Relaxed structures: P-3m1 Ta2C(01-11) on Fd-3m LiGa(110)

6 cells of Ta2C(01-11) on 4 of LiGa(110), with [10-1-1] along [1-1-2]; the film is strained by +3.3% and −1.4% in the plane and −0.6% along its normal. The learned potential PET-MAD placed the film on the substrate, for up to three pairs of terminations. DFT then relaxed up to 6 Å on each side of the interface, with the rest of the substrate held and the rest of the film rigid, and the same atoms of each slab alone.

The interface (30 C, 48 Ga, 48 Li and 60 Ta atoms), relaxed in r2SCAN+rVV10:
186
Lattice="4.341 6.1391 0 -13.023 6.1391 0 0 0 36" pbc="T T F"
Li -2.178 2.951 6.529
Li -8.688 4.726 6.546
Li -4.347 4.726 6.546
Li -0.006 4.726 6.546
Li -10.86 9.09 6.529
Li -6.519 9.09 6.529
Li -2.178 9.09 6.529
Li -8.688 10.865 6.546
Ga -0.002 1.467 6.795
Ga -10.855 6.216 6.796
Ga -6.514 6.216 6.796
Ga -2.173 6.216 6.796
Ga 2.168 6.216 6.796
Ga -8.684 7.606 6.795
Ga -4.343 7.606 6.795
Ga -0.002 7.606 6.795
Ga -4.344 3.091 8.92
Ga -0.003 3.091 8.92
Ga -6.515 4.584 8.915
Ga -2.174 4.584 8.915
Ga 2.167 4.584 8.915
Ga -8.685 9.23 8.92
Ga -4.344 9.23 8.92
Ga -6.515 10.723 8.915
Li -2.17 1.565 8.971
Li -8.684 6.113 8.971
Li -4.343 6.113 8.971
Li -0.002 6.113 8.971
Li -10.852 7.704 8.971
Li -6.511 7.704 8.971
Li -2.17 7.704 8.971
Li -8.684 12.252 8.971
Ga 0 1.542 11.14
Li -6.511 3.078 11.129
Li -2.17 3.078 11.129
Li 2.171 3.078 11.129
Li -8.683 4.599 11.13
Li -4.342 4.599 11.13
Li -0.001 4.599 11.13
Ga -10.852 6.133 11.139
Ga -6.511 6.133 11.139
Ga -2.17 6.133 11.139
Ga 2.171 6.133 11.139
Ga -8.682 7.681 11.14
Ga -4.341 7.681 11.14
Ga 0 7.681 11.14
Li -6.511 9.217 11.129
Li -8.683 10.738 11.13
Li -2.21 1.486 13.222
Ga -4.364 3.073 13.319
Ga -0.017 3.063 13.321
Ga -2.2 4.59 13.262
Li -13.002 6.136 13.348
Li -8.704 6.144 13.328
Li -4.348 6.065 13.328
Li -0.008 6.072 13.309
Li -6.481 7.635 13.314
Li -2.194 7.714 13.31
Ga -4.36 9.231 13.263
Ga -6.516 10.744 13.284
Ga 2.202 4.546 13.38
Ga -6.529 4.565 13.369
Ga -8.652 9.183 13.373
Li -10.85 7.796 13.476
Li -2.181 2.909 15.234
Ga -4.424 7.699 15.343
Ga -2.207 6.095 15.374
Ga 2.179 6.136 15.422
Ga 0.001 7.564 15.44
Li -6.559 9.21 15.421
Ga 0.083 1.558 15.527
Li -8.686 4.569 15.505
Ga -10.851 6.082 15.47
Ga -6.452 6.057 15.539
Li -0.099 4.573 15.56
Li -4.292 4.479 15.684
Ga -8.727 7.601 15.654
Li -2.145 9.031 15.716
Li -8.623 10.772 15.657
Li 2.186 3.414 16.129
Li -1.932 1.686 17.451
Ga -2.223 4.243 17.464
Li -3.372 6.673 17.506
Li -6.683 7.647 17.494
Ga -4.743 9.006 17.546
Li -11.285 7.399 17.587
Ga 1.225 5.396 17.741
Ga -4.347 2.537 17.795
Ga -6.646 10.845 17.779
Ga 0.128 3.124 17.852
Li -1.043 6.458 17.855
Ga -5.464 5.376 18.024
Li -8.259 5.759 17.997
Li 3.75 5.78 18.022
Ga -8.896 9.021 18.035
Li -2.474 9.282 18.261
Ta 2.137 3.933 19.87
Ta -3.661 4.101 19.879
Ta 1.373 7.043 19.911
Ta -4.385 7.166 19.921
Ta -5.049 10.135 19.944
C -2.562 5.992 20.01
Ta -10.187 7.021 19.992
C -1.908 2.79 20.075
Ta -0.787 4.683 20.137
C -8.378 5.887 20.098
C 3.219 5.856 20.067
C -9.095 8.923 20.124
C -3.224 9.012 20.142
Ta -0.073 1.633 20.212
Ta -7.279 7.751 20.284
Ta -1.462 7.795 20.308
Ta -7.989 10.848 20.263
Ta -6.561 4.758 20.368
Ta -2.038 2.78 22.242
Ta -8.553 5.838 22.312
Ta -2.747 5.831 22.251
Ta 3.023 5.835 22.261
Ta -9.271 8.918 22.285
Ta -3.472 8.904 22.304
C -0.199 1.603 22.386
C -0.911 4.67 22.363
C -7.426 7.75 22.408
C -1.627 7.74 22.425
C -8.148 10.812 22.406
Ta 0.935 3.497 22.549
C -6.695 4.683 22.459
Ta -4.828 3.513 22.595
Ta -11.364 6.581 22.58
Ta -5.544 6.593 22.594
Ta 0.224 6.554 22.57
Ta -6.287 9.645 22.588
Ta -0.4 1.561 24.588
Ta -6.911 4.63 24.588
Ta -1.123 4.63 24.588
Ta -7.635 7.7 24.588
Ta -1.847 7.7 24.588
Ta -8.358 10.77 24.588
C -5.073 3.461 24.764
C 0.715 3.461 24.764
C -11.584 6.53 24.764
C -5.796 6.53 24.764
C -0.008 6.53 24.764
C -6.52 9.6 24.764
Ta -3.233 2.293 24.939
Ta -9.745 5.363 24.939
Ta -3.957 5.363 24.939
Ta 1.831 5.363 24.939
Ta -10.468 8.432 24.939
Ta -4.68 8.432 24.939
Ta -5.287 3.431 26.95
Ta 0.501 3.431 26.95
Ta -11.799 6.501 26.95
Ta -6.011 6.501 26.95
Ta -0.223 6.501 26.95
Ta -6.734 9.57 26.95
C -3.447 2.252 27.12
C -9.958 5.322 27.12
C -4.17 5.322 27.12
C 1.618 5.322 27.12
C -10.682 8.391 27.12
C -4.894 8.391 27.12
Ta -1.613 1.075 27.222
Ta -8.124 4.144 27.222
Ta -2.336 4.144 27.222
Ta -8.848 7.214 27.222
Ta -3.06 7.214 27.222
Ta -9.571 10.284 27.222
Ta -3.542 2.222 29.231
Ta -10.053 5.291 29.231
Ta -4.265 5.291 29.231
Ta 1.523 5.291 29.231
Ta -10.777 8.361 29.231
Ta -4.989 8.361 29.231
C -1.742 1.023 29.531
Ta -0.7 2.892 29.476
C -8.253 4.092 29.531
C -2.465 4.092 29.531
Ta -7.211 5.962 29.476
Ta -1.423 5.962 29.476
C -8.977 7.162 29.531
C -3.189 7.162 29.531
Ta -7.935 9.031 29.476
Ta -2.147 9.031 29.476
C -9.7 10.231 29.531
Ta -8.658 12.101 29.476

The strained slab of P-3m1 Ta2C(01-11) alone (30 C and 60 Ta atoms), relaxed in r2SCAN+rVV10:
90
Lattice="4.341 6.1391 0 -13.023 6.1391 0 0 0 23.04" pbc="T T F"
C -1.829 2.824 6.71
C -8.341 5.894 6.71
C -2.553 5.894 6.71
C 3.235 5.894 6.71
C -9.064 8.963 6.71
C -3.276 8.963 6.71
Ta -3.631 4.005 6.791
Ta 2.157 4.005 6.791
Ta -10.142 7.075 6.791
Ta -4.354 7.075 6.791
Ta 1.434 7.075 6.791
Ta -5.078 10.144 6.791
Ta -0.04 1.63 7.04
Ta -6.551 4.699 7.04
Ta -0.763 4.699 7.04
Ta -7.275 7.769 7.04
Ta -1.486 7.769 7.04
Ta -7.998 10.839 7.04
Ta -2.016 2.756 9.027
Ta -8.527 5.826 9.027
Ta -2.739 5.826 9.027
Ta 3.049 5.826 9.027
Ta -9.251 8.896 9.027
Ta -3.463 8.896 9.027
C -0.176 1.599 9.176
C -6.687 4.668 9.176
C -0.899 4.668 9.176
C -7.411 7.738 9.176
C -1.623 7.738 9.176
C -8.134 10.807 9.176
Ta -4.832 3.506 9.353
Ta 0.956 3.506 9.353
Ta -11.344 6.575 9.353
Ta -5.556 6.575 9.353
Ta 0.232 6.575 9.353
Ta -6.279 9.645 9.353
Ta -0.398 1.558 11.345
Ta -6.909 4.628 11.345
Ta -1.121 4.628 11.345
Ta -7.633 7.697 11.345
Ta -1.845 7.697 11.345
Ta -8.356 10.767 11.345
C -5.071 3.458 11.521
C 0.717 3.458 11.521
C -11.583 6.528 11.521
C -5.795 6.528 11.521
C -0.007 6.528 11.521
C -6.518 9.597 11.521
Ta -3.231 2.291 11.696
Ta -9.743 5.36 11.696
Ta -3.955 5.36 11.696
Ta 1.833 5.36 11.696
Ta -10.466 8.43 11.696
Ta -4.678 8.43 11.696
Ta -5.286 3.429 13.707
Ta 0.502 3.429 13.707
Ta -11.797 6.498 13.707
Ta -6.009 6.498 13.707
Ta -0.221 6.498 13.707
Ta -6.733 9.568 13.707
C -3.445 2.25 13.877
C -9.956 5.319 13.877
C -4.168 5.319 13.877
C 1.62 5.319 13.877
C -10.68 8.389 13.877
C -4.892 8.389 13.877
Ta -1.611 1.072 13.979
Ta -8.122 4.142 13.979
Ta -2.334 4.142 13.979
Ta -8.846 7.211 13.979
Ta -3.058 7.211 13.979
Ta -9.569 10.281 13.979
Ta -3.54 2.219 15.988
Ta -10.051 5.289 15.988
Ta -4.263 5.289 15.988
Ta 1.525 5.289 15.988
Ta -10.775 8.358 15.988
Ta -4.987 8.358 15.988
Ta -0.698 2.89 16.234
Ta -7.209 5.959 16.234
Ta -1.421 5.959 16.234
Ta -7.933 9.029 16.234
Ta -2.145 9.029 16.234
Ta -8.656 12.098 16.234
C -1.74 1.02 16.288
C -8.251 4.09 16.288
C -2.463 4.09 16.288
C -8.975 7.159 16.288
C -3.187 7.159 16.288
C -9.698 10.229 16.288
